Relaxed surfaces of Ti24N16Au9 (Cm)

Miller indices refer to the conventional cell with roughly a = 5.2 Å, b = 9.0 Å, c = 25.8 Å, beta = 93.8°. A slab's termination, or an adsorbate's site, needn't be the most stable one. Unless it was free, the lattice is the bulk crystal's, which may come from another functional.

A (001) slab (9 Au, 16 N and 24 Ti atoms, net moment 4.5 μB), relaxed in r2SCAN with the first 34 atoms held:
49
Lattice="5.1766 0 0 2.5893 4.4825 0 0 0 38.2173" pbc="T T F"
Au 3.377 0.079 11.948
Au 6.009 1.598 11.948
Au 3.425 3.035 11.866
Ti 1.702 0.047 14.123
Ti 6.874 3.033 14.123
Ti 4.284 1.547 14.21
N 5.146 0.052 15.281
N 2.558 1.543 15.278
N 5.15 3.039 15.278
Ti 0.909 1.545 16.488
Ti 3.382 3.11 16.488
Ti 5.973 4.468 16.488
N 1.697 0.049 17.739
N 6.875 3.038 17.739
Ti 2.477 1.542 18.989
Ti 5.191 3.109 18.989
Ti 2.603 4.459 18.989
N 3.431 0.065 20.179
N 5.993 1.544 20.179
N 3.432 3.023 20.18
Ti 1.697 0.051 21.41
Ti 4.284 1.546 21.407
Ti 6.873 3.039 21.41
N 5.139 0.065 22.638
N 2.577 1.544 22.638
N 5.14 3.023 22.638
Ti 0.915 1.546 23.829
Ti 3.382 3.109 23.83
Ti 5.97 4.463 23.829
N 1.695 0.052 25.078
N 6.873 3.04 25.078
Ti 2.48 1.547 26.328
Ti 5.186 3.109 26.328
Ti 2.594 4.475 26.327
Ti 4.329 1.469 7.412
Au 1.726 2.908 7.353
Au 4.385 4.442 7.353
Ti 2.537 1.569 9.561
Ti 5.139 3.07 9.561
Au 5.091 0.148 9.651
N 3.42 0.056 27.536
N 6.007 1.549 27.536
N 3.42 3.044 27.535
Ti 4.282 1.55 28.605
Ti 1.694 0.055 28.701
Ti 6.871 3.044 28.701
Au 5.138 0.066 30.831
Au 2.568 1.55 30.831
Au 5.139 3.034 30.831
